Relaxed structures from a DFT study of these cases:
- the Al-C pair (Al on Ir's site and interstitial C) in Ir (Fm-3m); 108-site supercell
- Al on Ir's site in Ir (Fm-3m); 108-site supercell
- interstitial C in Ir (Fm-3m); 108-site supercell

They can include metastable forms, forms that only their symmetry keeps from distorting, and reference structures, such as a clean host or a free molecule. Many lattices were held, and may come from another functional. Learned potentials proposed many of the starting structures, and made any amorphous part.

A supercell with C in place of Ir (1 C and 107 Ir atoms), relaxed in r2SCAN:
108
Lattice="0 -11.5579 0 -11.5579 0 0 0 0 -11.5579" pbc="T T T"
Ir 0 -11.547 -11.547
Ir -9.643 -9.632 -11.547
Ir -1.915 -9.632 -11.547
Ir 0 -7.716 -11.547
Ir -9.643 -11.547 -9.632
Ir -1.915 -11.547 -9.632
Ir -7.728 -9.632 -9.632
Ir -3.83 -9.632 -9.632
C 0 -9.632 -9.632
Ir -9.643 -7.716 -9.632
Ir -5.779 -7.706 -9.632
Ir -1.915 -7.716 -9.632
Ir -7.705 -5.779 -9.632
Ir -3.853 -5.779 -9.632
Ir 0 -5.801 -9.632
Ir -9.633 -3.853 -9.632
Ir -5.779 -3.853 -9.632
Ir -1.925 -3.853 -9.632
Ir -7.705 -1.927 -9.632
Ir -3.853 -1.927 -9.632
Ir 0 -1.904 -9.632
Ir -5.779 0.001 -9.632
Ir 0 -11.547 -7.716
Ir -9.643 -9.632 -7.716
Ir -5.779 -9.632 -7.706
Ir -1.915 -9.632 -7.716
Ir -7.708 -7.706 -7.706
Ir -3.85 -7.706 -7.706
Ir 0 -7.716 -7.716
Ir -9.632 -5.782 -7.706
Ir -5.779 -5.779 -7.704
Ir -1.926 -5.782 -7.706
Ir -7.706 -3.853 -7.704
Ir -3.852 -3.853 -7.704
Ir 0 -3.853 -7.706
Ir -9.632 -1.923 -7.706
Ir -5.779 -1.926 -7.704
Ir -1.926 -1.923 -7.706
Ir -7.708 0.001 -7.706
Ir -3.85 0.001 -7.706
Ir -7.705 -9.632 -5.779
Ir -3.853 -9.632 -5.779
Ir 0 -9.632 -5.801
Ir -9.632 -7.706 -5.782
Ir -5.779 -7.704 -5.779
Ir -1.926 -7.706 -5.782
Ir -7.705 -5.779 -5.779
Ir -3.853 -5.779 -5.779
Ir 0 -5.779 -5.779
Ir -9.63 -3.853 -5.779
Ir -5.779 -3.853 -5.779
Ir -1.928 -3.853 -5.779
Ir -7.705 -1.927 -5.779
Ir -3.853 -1.927 -5.779
Ir 0 -1.927 -5.779
Ir -9.632 0.001 -5.782
Ir -5.779 -0.002 -5.779
Ir -1.926 0.001 -5.782
Ir -9.633 -9.632 -3.853
Ir -5.779 -9.632 -3.853
Ir -1.925 -9.632 -3.853
Ir -7.706 -7.704 -3.853
Ir -3.852 -7.704 -3.853
Ir 0 -7.706 -3.853
Ir -9.63 -5.779 -3.853
Ir -5.779 -5.779 -3.853
Ir -1.928 -5.779 -3.853
Ir -7.705 -3.853 -3.853
Ir -3.852 -3.853 -3.853
Ir 0 -3.853 -3.853
Ir -9.63 -1.926 -3.853
Ir -5.779 -1.926 -3.853
Ir -1.928 -1.926 -3.853
Ir -7.706 -0.002 -3.853
Ir -3.852 -0.002 -3.853
Ir 0 0.001 -3.853
Ir -7.705 -9.632 -1.927
Ir -3.853 -9.632 -1.927
Ir 0 -9.632 -1.904
Ir -9.632 -7.706 -1.923
Ir -5.779 -7.704 -1.926
Ir -1.926 -7.706 -1.923
Ir -7.705 -5.779 -1.927
Ir -3.853 -5.779 -1.927
Ir 0 -5.779 -1.927
Ir -9.63 -3.853 -1.926
Ir -5.779 -3.853 -1.926
Ir -1.928 -3.853 -1.926
Ir -7.705 -1.927 -1.927
Ir -3.853 -1.927 -1.927
Ir 0 -1.927 -1.927
Ir -9.632 0.001 -1.923
Ir -5.779 -0.002 -1.926
Ir -1.926 0.001 -1.923
Ir -5.779 -9.632 0.001
Ir -7.708 -7.706 0.001
Ir -3.85 -7.706 0.001
Ir -9.632 -5.782 0.001
Ir -5.779 -5.779 -0.002
Ir -1.926 -5.782 0.001
Ir -7.706 -3.853 -0.002
Ir -3.852 -3.853 -0.002
Ir 0 -3.853 0.001
Ir -9.632 -1.923 0.001
Ir -5.779 -1.926 -0.002
Ir -1.926 -1.923 0.001
Ir -7.708 0.001 0.001
Ir -3.85 0.001 0.001

A supercell with interstitial C (1 C and 108 Ir atoms), relaxed in r2SCAN:
109
Lattice="0 -11.5579 0 -11.5579 0 0 0 0 -11.5579" pbc="T T T"
Ir -7.571 -9.497 -9.766
Ir -9.766 -0.134 -9.766
Ir -3.849 -9.63 -9.633
Ir -0.017 -9.626 -9.638
Ir -9.638 -7.689 -9.638
Ir -5.744 -7.671 -9.632
Ir -1.929 -7.7 -9.632
Ir -7.704 -5.775 -9.633
Ir -3.845 -5.772 -9.634
Ir -0.005 -5.776 -9.632
Ir -9.633 -3.857 -9.633
Ir -5.774 -3.855 -9.632
Ir -1.934 -3.86 -9.634
Ir -0.035 -1.961 -9.632
Ir -7.699 -1.943 -9.638
Ir -3.85 -1.932 -9.632
Ir -5.762 -0.006 -9.638
Ir -1.93 -0.002 -9.633
C -8.668 -10.595 -8.668
Ir -5.762 -9.626 -7.699
Ir -1.93 -9.63 -7.704
Ir -7.699 -7.689 -7.699
Ir -3.85 -7.7 -7.705
Ir -0.035 -7.671 -7.705
Ir -9.633 -5.775 -7.704
Ir -5.774 -5.776 -7.705
Ir -1.934 -5.772 -7.703
Ir -7.704 -3.857 -7.704
Ir -3.845 -3.86 -7.703
Ir -0.005 -3.855 -7.705
Ir -5.744 -1.961 -7.705
Ir -9.638 -1.943 -7.699
Ir -1.929 -1.932 -7.705
Ir -3.849 -0.002 -7.704
Ir -0.017 -0.006 -7.699
Ir -9.766 -9.497 -7.571
Ir -7.571 -0.134 -7.571
Ir -7.699 -9.626 -5.762
Ir -3.85 -9.631 -5.774
Ir -5.777 -7.704 -5.777
Ir -1.934 -7.7 -5.774
Ir -7.705 -5.776 -5.774
Ir -3.852 -5.778 -5.779
Ir -0.005 -5.771 -5.774
Ir -9.632 -3.855 -5.774
Ir -5.774 -3.86 -5.774
Ir -1.927 -3.853 -5.779
Ir -3.845 -1.931 -5.774
Ir -0.001 -1.928 -5.777
Ir -9.638 -0.006 -5.762
Ir -1.929 -0.001 -5.774
Ir -0.035 -9.632 -5.744
Ir -9.632 -7.671 -5.744
Ir -7.705 -1.961 -5.744
Ir -5.744 0 -5.744
Ir -3.852 -7.705 -3.852
Ir -5.779 -5.778 -3.852
Ir 0 -3.853 -3.852
Ir -1.927 -1.927 -3.852
Ir -9.633 -9.63 -3.849
Ir -5.774 -9.631 -3.85
Ir -1.934 -9.63 -3.845
Ir -7.705 -7.7 -3.85
Ir -0.005 -7.7 -3.845
Ir -9.634 -5.772 -3.845
Ir -1.929 -5.776 -3.85
Ir -7.703 -3.86 -3.845
Ir -3.85 -3.856 -3.85
Ir -9.632 -1.932 -3.85
Ir -5.774 -1.931 -3.845
Ir -7.704 -0.002 -3.849
Ir -3.845 -0.002 -3.845
Ir -0.005 -0.001 -3.85
Ir -7.704 -9.63 -1.93
Ir -3.845 -9.63 -1.934
Ir -0.005 -9.631 -1.929
Ir -9.632 -7.7 -1.929
Ir -5.774 -7.7 -1.934
Ir -1.927 -7.705 -1.927
Ir -7.703 -5.772 -1.934
Ir -3.85 -5.776 -1.929
Ir 0 -5.778 -1.927
Ir -9.634 -3.86 -1.934
Ir -5.779 -3.853 -1.927
Ir -1.929 -3.856 -1.929
Ir -7.705 -1.932 -1.929
Ir -3.852 -1.927 -1.927
Ir -0.005 -1.931 -1.934
Ir -9.633 -0.002 -1.93
Ir -5.774 -0.001 -1.929
Ir -1.934 -0.002 -1.934
Ir -9.638 -9.626 -0.017
Ir -5.744 -9.632 -0.035
Ir -1.929 -9.631 -0.005
Ir -7.705 -7.671 -0.035
Ir -3.845 -7.7 -0.005
Ir -0.001 -7.704 -0.001
Ir -9.632 -5.776 -0.005
Ir -5.774 -5.771 -0.005
Ir -1.927 -5.778 0
Ir -7.705 -3.855 -0.005
Ir -3.852 -3.853 0
Ir -0.005 -3.86 -0.005
Ir -9.632 -1.961 -0.035
Ir -5.777 -1.928 -0.001
Ir -1.934 -1.931 -0.005
Ir -7.699 -0.006 -0.017
Ir -3.85 -0.001 -0.005
Ir -0.035 0 -0.035

A supercell with Al in place of Ir and interstitial C (1 Al, 1 C and 107 Ir atoms), relaxed in r2SCAN:
109
Lattice="0 -11.5579 0 -11.5579 0 0 0 0 -11.5579" pbc="T T T"
Ir -5.779 -9.632 -11.555
Ir 0 -3.853 -11.555
Al 0 -9.632 -9.824
Ir -9.627 -7.701 -9.653
Ir -1.931 -7.701 -9.653
Ir -9.627 -0.004 -9.653
Ir -1.931 -0.004 -9.653
Ir -7.702 -9.632 -9.648
Ir -3.855 -9.632 -9.648
Ir -5.779 -7.701 -9.639
Ir -7.689 -5.763 -9.632
Ir -3.869 -5.763 -9.632
Ir 0 -5.776 -9.648
Ir -9.627 -3.853 -9.639
Ir -5.779 -3.853 -9.629
Ir -1.931 -3.853 -9.639
Ir -7.689 -1.942 -9.632
Ir -3.869 -1.942 -9.632
Ir 0 -1.929 -9.648
Ir -5.779 -0.005 -9.639
Ir -9.542 -9.632 -7.725
Ir -5.779 -9.632 -7.71
Ir -2.016 -9.632 -7.725
Ir -7.702 -7.701 -7.707
Ir -3.856 -7.701 -7.707
Ir 0 -7.616 -7.725
Ir -9.627 -5.776 -7.707
Ir -5.779 -5.785 -7.703
Ir -1.93 -5.776 -7.707
Ir -7.711 -3.853 -7.703
Ir -3.847 -3.853 -7.703
Ir 0 -3.853 -7.71
Ir -9.627 -1.929 -7.707
Ir -5.779 -1.921 -7.703
Ir -1.93 -1.929 -7.707
Ir 0 -0.089 -7.725
Ir -7.702 -0.004 -7.707
Ir -3.856 -0.004 -7.707
C 0 -9.632 -7.646
Ir -7.686 -9.632 -5.761
Ir -3.871 -9.632 -5.761
Ir -9.606 -7.68 -5.755
Ir -5.779 -7.7 -5.777
Ir -1.952 -7.68 -5.755
Ir -7.7 -5.774 -5.781
Ir -3.858 -5.774 -5.781
Ir 0 -5.76 -5.761
Ir -9.627 -3.853 -5.777
Ir -5.779 -3.853 -5.782
Ir -1.931 -3.853 -5.777
Ir -7.7 -1.931 -5.781
Ir -3.858 -1.931 -5.781
Ir 0 -1.945 -5.761
Ir -9.606 -0.025 -5.755
Ir -5.779 -0.005 -5.777
Ir -1.952 -0.025 -5.755
Ir 0 -9.632 -5.659
Ir -5.779 -5.776 -3.852
Ir -7.702 -3.853 -3.852
Ir -3.856 -3.853 -3.852
Ir -5.779 -1.93 -3.852
Ir -9.621 -9.632 -3.839
Ir -5.779 -9.632 -3.85
Ir -1.937 -9.632 -3.839
Ir -7.7 -7.701 -3.849
Ir -3.858 -7.701 -3.849
Ir 0 -7.695 -3.839
Ir -9.628 -5.773 -3.849
Ir -1.93 -5.773 -3.849
Ir 0 -3.853 -3.85
Ir -9.628 -1.932 -3.849
Ir -1.93 -1.932 -3.849
Ir -7.7 -0.004 -3.849
Ir -3.858 -0.004 -3.849
Ir 0 -0.01 -3.839
Ir -7.692 -9.632 -1.939
Ir -3.866 -9.632 -1.939
Ir 0 -9.632 -1.917
Ir -9.624 -7.698 -1.922
Ir -5.779 -7.703 -1.927
Ir -1.934 -7.698 -1.922
Ir -7.705 -5.779 -1.924
Ir -3.853 -5.779 -1.924
Ir 0 -5.765 -1.939
Ir -9.63 -3.853 -1.927
Ir -5.779 -3.853 -1.928
Ir -1.928 -3.853 -1.927
Ir -7.705 -1.927 -1.924
Ir -3.853 -1.927 -1.924
Ir 0 -1.94 -1.939
Ir -9.624 -0.007 -1.922
Ir -5.779 -0.002 -1.927
Ir -1.934 -0.007 -1.922
Ir -9.628 -9.632 -0.009
Ir -1.93 -9.632 -0.009
Ir -7.705 -7.704 -0.003
Ir -3.853 -7.704 -0.003
Ir 0 -7.701 -0.009
Ir -9.63 -5.779 -0.003
Ir -5.779 -5.776 -0.006
Ir -1.928 -5.779 -0.003
Ir -7.702 -3.853 -0.006
Ir -3.856 -3.853 -0.006
Ir -9.63 -1.927 -0.003
Ir -5.779 -1.929 -0.006
Ir -1.928 -1.927 -0.003
Ir -7.705 -0.001 -0.003
Ir -3.853 -0.001 -0.003
Ir 0 -0.004 -0.009

A supercell with Al in place of Ir and interstitial C (1 Al, 1 C and 107 Ir atoms), relaxed in r2SCAN:
109
Lattice="0 -11.5579 0 -11.5579 0 0 0 0 -11.5579" pbc="T T T"
Ir -0.001 -11.554 -11.554
Ir -1.922 -9.633 -11.554
Ir -7.686 -9.658 -9.658
Al -0.028 -9.659 -9.659
Ir -9.653 -7.726 -9.728
Ir -0.026 -5.76 -9.658
Ir -7.671 -5.745 -9.658
Ir -1.922 -11.554 -9.633
Ir -3.845 -9.639 -9.639
Ir -5.768 -7.707 -9.642
Ir -1.932 -7.711 -9.645
Ir -3.862 -5.764 -9.638
Ir -9.633 -3.842 -9.642
Ir -5.77 -3.844 -9.632
Ir -1.931 -3.848 -9.632
Ir -7.69 -1.936 -9.638
Ir -3.862 -1.935 -9.63
Ir -0.007 -1.919 -9.639
Ir -9.637 -0.006 -9.645
Ir -5.775 -0.004 -9.632
Ir -9.653 -9.728 -7.726
Ir -5.768 -9.642 -7.707
Ir -1.932 -9.645 -7.711
C -9.625 -7.699 -7.699
Ir -7.596 -7.705 -7.705
Ir -3.849 -7.704 -7.704
Ir -0.096 -7.726 -7.726
Ir -5.769 -5.77 -7.704
Ir -1.932 -5.777 -7.705
Ir -9.631 -5.67 -7.705
Ir -3.852 -3.855 -7.702
Ir -7.696 -3.843 -7.704
Ir -0.01 -3.842 -7.707
Ir -9.63 -1.923 -7.704
Ir -5.781 -1.926 -7.702
Ir -1.925 -1.924 -7.706
Ir -7.703 -0.005 -7.705
Ir -3.851 0.001 -7.706
Ir -0.013 -0.006 -7.711
Ir -0.026 -9.658 -5.76
Ir -3.862 -9.638 -5.764
Ir -5.769 -7.704 -5.77
Ir -1.932 -7.705 -5.777
Ir -7.679 -5.753 -5.753
Ir -3.85 -5.775 -5.775
Ir -9.63 -3.843 -5.77
Ir -5.773 -3.847 -5.778
Ir -1.935 -3.847 -5.778
Ir -7.701 -1.923 -5.775
Ir -3.852 -1.926 -5.783
Ir -0.006 -1.936 -5.764
Ir -9.631 -0.005 -5.777
Ir -5.774 -0.008 -5.778
Ir -1.933 -0.007 -5.781
Ir -7.671 -9.658 -5.745
Ir -9.631 -7.705 -5.67
Ir -0.026 -5.745 -5.745
Ir -3.852 -7.702 -3.855
Ir -3.853 -3.851 -3.851
Ir -9.629 -1.926 -3.855
Ir -5.777 -1.927 -3.851
Ir -1.932 -1.927 -3.85
Ir -3.853 -0.006 -3.85
Ir -9.633 -9.642 -3.842
Ir -5.77 -9.632 -3.844
Ir -1.931 -9.632 -3.848
Ir -7.696 -7.704 -3.843
Ir -0.01 -7.707 -3.842
Ir -9.63 -5.77 -3.843
Ir -5.773 -5.778 -3.847
Ir -1.935 -5.778 -3.847
Ir -7.704 -3.847 -3.847
Ir 0 -3.844 -3.844
Ir -7.704 -0.008 -3.847
Ir -0.001 -0.004 -3.848
Ir -7.69 -9.638 -1.936
Ir -3.862 -9.63 -1.935
Ir -0.007 -9.639 -1.919
Ir -9.63 -7.704 -1.923
Ir -5.781 -7.702 -1.926
Ir -1.925 -7.706 -1.924
Ir -7.701 -5.775 -1.923
Ir -3.852 -5.783 -1.926
Ir -0.006 -5.764 -1.936
Ir -9.629 -3.855 -1.926
Ir -5.777 -3.851 -1.927
Ir -1.932 -3.85 -1.927
Ir -11.556 -1.935 -1.935
Ir -7.709 -1.926 -1.926
Ir -3.851 -1.924 -1.924
Ir -9.632 0.001 -1.924
Ir -5.777 -0.006 -1.927
Ir -1.929 -0.003 -1.924
Ir -9.637 -9.645 -0.006
Ir -5.775 -9.632 -0.004
Ir -7.703 -7.705 -0.005
Ir -3.851 -7.706 0.001
Ir -0.013 -7.711 -0.006
Ir -9.631 -5.777 -0.005
Ir -5.774 -5.778 -0.008
Ir -1.933 -5.781 -0.007
Ir -3.853 -3.85 -0.006
Ir -7.704 -3.847 -0.008
Ir -0.001 -3.848 -0.004
Ir -9.632 -1.924 0.001
Ir -5.777 -1.927 -0.006
Ir -1.929 -1.924 -0.003
Ir -7.708 -0.007 -0.007
Ir -3.85 -0.003 -0.003

A supercell with Al in place of Ir and interstitial C (1 Al, 1 C and 107 Ir atoms), relaxed in r2SCAN:
109
Lattice="0 -11.5579 0 -11.5579 0 0 0 0 -11.5579" pbc="T T T"
Ir -1.917 -9.632 -11.548
Ir -7.713 -9.632 -9.74
Al -0.018 -9.632 -9.654
Ir -9.666 -7.686 -9.655
Ir -5.753 -7.681 -9.657
Ir -9.666 -0.019 -9.655
Ir -5.753 -0.024 -9.657
Ir -1.915 -11.555 -9.636
Ir -3.835 -9.632 -9.641
Ir -1.915 -7.708 -9.636
Ir -7.694 -5.758 -9.64
Ir -3.857 -5.765 -9.632
Ir -0.006 -5.782 -9.633
Ir -9.64 -3.853 -9.638
Ir -5.773 -3.853 -9.638
Ir -1.925 -3.853 -9.629
Ir -7.694 -1.947 -9.64
Ir -3.857 -1.941 -9.632
Ir -0.006 -1.923 -9.633
Ir -9.764 -9.632 -7.73
C -7.715 -9.632 -7.703
Ir -5.674 -9.632 -7.705
Ir -1.919 -9.632 -7.714
Ir -3.84 -7.698 -7.705
Ir -0.01 -7.703 -7.714
Ir -7.71 -7.602 -7.706
Ir -9.64 -5.773 -7.704
Ir -5.771 -5.77 -7.702
Ir -1.929 -5.781 -7.705
Ir -11.557 -3.853 -7.706
Ir -7.705 -3.853 -7.702
Ir -3.856 -3.853 -7.702
Ir -9.64 -1.932 -7.704
Ir -5.771 -1.935 -7.702
Ir -1.929 -1.924 -7.705
Ir -7.71 -0.104 -7.706
Ir -3.84 -0.007 -7.705
Ir -0.01 -0.003 -7.714
Ir -3.853 -9.632 -5.76
Ir -0.009 -9.632 -5.781
Ir -9.655 -7.683 -5.758
Ir -5.754 -7.679 -5.754
Ir -1.927 -7.698 -5.775
Ir -7.707 -5.771 -5.771
Ir -3.846 -5.775 -5.779
Ir -0.006 -5.765 -5.77
Ir -9.636 -3.853 -5.772
Ir -5.773 -3.853 -5.771
Ir -1.931 -3.853 -5.781
Ir -7.707 -1.934 -5.771
Ir -3.846 -1.931 -5.779
Ir -0.006 -1.941 -5.77
Ir -9.655 -0.022 -5.758
Ir -5.754 -0.026 -5.754
Ir -1.927 -0.007 -5.775
Ir -7.696 -9.632 -5.663
Ir -1.924 -9.632 -3.854
Ir -1.929 -5.776 -3.85
Ir -7.704 -3.853 -3.855
Ir -3.852 -3.853 -3.851
Ir -0.001 -3.853 -3.851
Ir -1.929 -1.929 -3.85
Ir -9.642 -9.632 -3.843
Ir -5.762 -9.632 -3.836
Ir -7.703 -7.695 -3.843
Ir -3.846 -7.701 -3.846
Ir -0.005 -7.706 -3.849
Ir -9.63 -5.773 -3.847
Ir -5.779 -5.774 -3.847
Ir -9.63 -1.932 -3.847
Ir -5.779 -1.932 -3.847
Ir -7.703 -0.011 -3.843
Ir -3.846 -0.004 -3.846
Ir -0.005 0 -3.849
Ir -1.926 -11.556 -1.923
Ir -11.556 -9.632 -1.919
Ir -7.695 -9.632 -1.936
Ir -3.862 -9.632 -1.932
Ir -9.637 -7.698 -1.924
Ir -5.773 -7.696 -1.925
Ir -1.926 -7.708 -1.923
Ir -7.707 -5.782 -1.925
Ir -3.849 -5.778 -1.925
Ir -0.003 -5.767 -1.936
Ir -9.626 -3.853 -1.927
Ir -5.782 -3.853 -1.927
Ir -1.929 -3.853 -1.927
Ir -7.707 -1.924 -1.925
Ir -3.849 -1.928 -1.925
Ir -0.003 -1.938 -1.936
Ir -9.637 -0.007 -1.924
Ir -5.773 -0.009 -1.925
Ir -0.004 -11.553 0.001
Ir -9.65 -9.632 -0.001
Ir -5.771 -9.632 -0.008
Ir -7.709 -7.697 -0.009
Ir -3.844 -7.704 -0.004
Ir -0.004 -7.71 0.001
Ir -9.632 -5.775 -0.006
Ir -5.778 -5.773 -0.008
Ir -1.927 -5.779 -0.002
Ir -7.705 -3.853 -0.001
Ir -3.85 -3.853 -0.005
Ir -0.003 -3.853 -0.001
Ir -9.632 -1.93 -0.006
Ir -5.778 -1.932 -0.008
Ir -1.927 -1.926 -0.002
Ir -7.709 -0.008 -0.009
Ir -3.844 -0.002 -0.004
